Relaxed surfaces of ZrPd3 (P63/mmc)

Miller indices refer to the conventional cell with roughly a = 5.6 Å, c = 9.2 Å. A slab's termination, or an adsorbate's site, needn't be the most stable one. Unless it was free, the lattice is the bulk crystal's, which may come from another functional.

A (0001) slab (24 Pd and 8 Zr atoms), relaxed in r2SCAN+rVV10 with the first 16 atoms held:
32
Lattice="5.621 0 0 -2.8105 4.868 0 0 0 31.179" pbc="T T F"
Pd 1.431 0.826 12.123
Pd 4.19 0.826 12.123
Zr 0 3.245 12.123
Pd 2.811 3.216 12.123
Zr 0 0 14.434
Pd 2.811 0 14.434
Pd -1.405 2.434 14.434
Pd 1.405 2.434 14.434
Zr 2.811 1.623 16.745
Pd 0 1.652 16.745
Pd -1.38 4.042 16.745
Pd 1.38 4.042 16.745
Zr 0 0 19.056
Pd 2.811 0 19.056
Pd -1.405 2.434 19.056
Pd 1.405 2.434 19.056
Pd 0 1.608 7.533
Pd -1.418 4.064 7.533
Pd 1.418 4.064 7.533
Zr 2.811 1.623 7.596
Zr 0 0 9.745
Pd -1.403 2.435 9.825
Pd 1.403 2.435 9.825
Pd 0 4.866 9.825
Pd 1.429 0.825 21.343
Pd 4.193 0.825 21.343
Pd 2.811 3.218 21.343
Zr 0 3.245 21.502
Zr 0 0 23.52
Pd -1.391 2.442 23.676
Pd 1.391 2.442 23.676
Pd 0 4.851 23.676

A (10-10) slab (36 Pd and 12 Zr atoms), relaxed in r2SCAN+rVV10 with the first 16 atoms held:
48
Lattice="5.621 0 0 0 9.2451 0 0 0 28.8073" pbc="T T F"
Zr 0 2.311 12.368
Pd 2.811 2.311 12.397
Pd 1.405 0 13.179
Pd 4.216 0 13.179
Pd 1.405 4.623 13.179
Pd 4.216 4.623 13.179
Pd 0 6.934 13.961
Zr 2.811 6.934 13.991
Pd 1.431 2.311 14.787
Pd 4.19 2.311 14.787
Zr 0 0 15.613
Pd 2.811 0 15.613
Zr 0 4.623 15.613
Pd 2.811 4.623 15.613
Pd 1.431 6.934 16.439
Pd 4.19 6.934 16.439
Pd 0 2.311 7.655
Zr 2.811 2.311 7.681
Pd 1.411 4.631 8.322
Pd 4.21 4.631 8.322
Pd 1.411 9.237 8.322
Pd 4.21 9.237 8.322
Pd 2.811 6.934 8.962
Zr 0 6.934 9.104
Pd 1.399 2.311 9.968
Pd 4.222 2.311 9.968
Zr 2.811 4.657 10.661
Zr 2.811 9.21 10.661
Pd 0 4.637 10.758
Pd 0 9.231 10.758
Pd 1.375 6.934 11.556
Pd 4.246 6.934 11.556
Pd 0 2.311 17.265
Zr 2.811 2.311 17.356
Pd 1.402 0.001 18.035
Pd 4.219 0.001 18.035
Pd 1.402 4.622 18.035
Pd 4.219 4.622 18.035
Pd 2.811 6.934 18.792
Zr 0 6.934 18.984
Pd 1.385 2.311 19.708
Pd 4.236 2.311 19.708
Zr 2.811 4.671 20.373
Zr 2.811 9.197 20.373
Pd 0 4.634 20.488
Pd 0 9.234 20.488
Pd 1.391 6.934 21.285
Pd 4.23 6.934 21.285

A (10-11) slab (36 Pd and 12 Zr atoms), relaxed in r2SCAN+rVV10 with the first 16 atoms held:
48
Lattice="5.621 0 0 2.8105 10.4484 0 0 0 26.4993" pbc="T T F"
Pd 1.38 3.482 11.807
Pd 4.241 3.482 11.807
Pd 1.405 0.688 12.153
Pd 4.216 0.688 12.153
Zr 2.811 5.912 12.153
Pd 5.621 5.912 12.153
Pd 4.241 8.342 12.499
Pd 7.001 8.342 12.499
Zr 2.811 2.355 13.948
Pd 5.621 2.369 13.922
Pd 1.405 4.778 14.307
Pd 4.216 4.778 14.307
Zr 2.811 10.003 14.307
Pd 5.621 10.003 14.307
Pd 2.811 7.188 14.692
Zr 5.621 7.201 14.666
Pd 4.205 5.83 7.569
Pd 7.037 5.83 7.569
Pd 1.4 2.968 7.9
Pd 4.221 2.968 7.9
Pd 2.811 8.219 7.87
Zr 5.621 8.2 7.992
Pd 1.381 0.167 8.184
Pd 4.24 0.167 8.184
Zr 5.621 4.598 9.513
Pd 2.811 4.664 9.636
Zr 2.811 1.86 9.937
Pd 5.621 1.812 10.004
Pd 4.213 7.06 10.032
Pd 7.029 7.06 10.032
Zr 2.811 9.505 10.247
Pd 5.621 9.458 10.401
Pd 1.421 1.198 16.119
Pd 4.2 1.198 16.119
Pd 2.811 3.646 16.462
Zr 5.621 3.589 16.532
Pd 4.213 8.869 16.482
Pd 7.029 8.869 16.482
Pd 4.195 6.082 16.818
Pd 7.047 6.082 16.818
Pd 2.811 0.075 18.196
Zr 5.621 0.08 18.277
Pd 1.399 2.504 18.64
Pd 4.222 2.504 18.64
Pd 2.811 7.702 18.59
Zr 5.621 7.755 18.567
Zr 2.811 4.909 18.865
Pd 5.621 4.898 18.927

A (20-21) slab (60 Pd and 20 Zr atoms), relaxed in r2SCAN+rVV10 with the first 32 atoms held:
80
Lattice="5.621 0 0 2.8105 19.1203 0 0 0 25.8024" pbc="T T F"
Pd 1.405 2.611 11.241
Pd 4.216 2.611 11.241
Zr 2.811 12.171 11.241
Pd 5.621 12.171 11.241
Zr 5.621 9.523 12.222
Pd 4.241 19.087 12.208
Pd 7.001 19.087 12.208
Pd 2.811 9.516 12.25
Pd 1.405 7.081 12.418
Pd 4.216 7.081 12.418
Zr 2.811 16.642 12.418
Pd 5.621 16.642 12.418
Zr 2.811 4.64 12.614
Pd 5.621 4.647 12.586
Pd 4.241 14.196 12.628
Pd 7.001 14.196 12.628
Pd 2.811 1.991 13.595
Zr 5.621 1.991 13.595
Pd 4.216 11.552 13.595
Pd 7.026 11.552 13.595
Pd 1.431 8.907 14.561
Pd 4.19 8.907 14.561
Pd 2.811 18.456 14.604
Zr 5.621 18.464 14.576
Pd 2.811 6.462 14.772
Zr 5.621 6.462 14.772
Pd 4.216 16.022 14.772
Pd 7.026 16.022 14.772
Pd 5.621 13.588 14.939
Pd 1.431 4.016 14.982
Pd 4.19 4.016 14.982
Zr 2.811 13.58 14.968
Pd 1.378 1.217 7.545
Pd 4.244 1.217 7.545
Pd 1.416 8.28 7.715
Pd 4.205 8.28 7.715
Pd 5.621 10.71 7.655
Zr 2.811 10.764 7.7
Pd 2.811 17.908 7.73
Zr 5.621 17.885 7.849
Pd 2.811 5.895 7.934
Zr 5.621 5.907 7.999
Pd 4.212 15.497 7.979
Pd 7.031 15.497 7.979
Pd 5.621 3.324 8.786
Pd 4.21 12.794 8.839
Pd 7.032 12.794 8.839
Zr 2.811 3.182 8.881
Zr 5.621 0.597 9.763
Pd 2.811 0.569 9.928
Pd 4.231 10.13 9.896
Pd 7.011 10.13 9.896
Zr 2.811 7.702 9.989
Pd 5.621 7.671 10.079
Pd 4.206 17.271 10.099
Pd 7.036 17.271 10.099
Pd 2.811 14.813 10.246
Zr 5.621 14.81 10.168
Pd 1.379 5.23 10.272
Pd 4.242 5.23 10.272
Pd 1.407 1.381 15.917
Pd 4.214 1.381 15.917
Pd 2.811 10.944 15.925
Zr 5.621 10.899 15.979
Zr 2.811 8.305 16.917
Pd 4.2 17.841 16.938
Pd 7.042 17.841 16.938
Pd 5.621 8.196 17.012
Zr 5.621 15.349 17.018
Pd 1.394 5.821 17.115
Pd 4.227 5.821 17.115
Pd 2.811 15.379 17.097
Pd 2.811 3.339 17.267
Zr 5.621 3.402 17.289
Pd 4.182 12.978 17.31
Pd 7.06 12.978 17.31
Zr 2.811 0.708 18.103
Pd 5.621 0.835 18.195
Pd 4.203 10.284 18.169
Pd 7.039 10.284 18.169
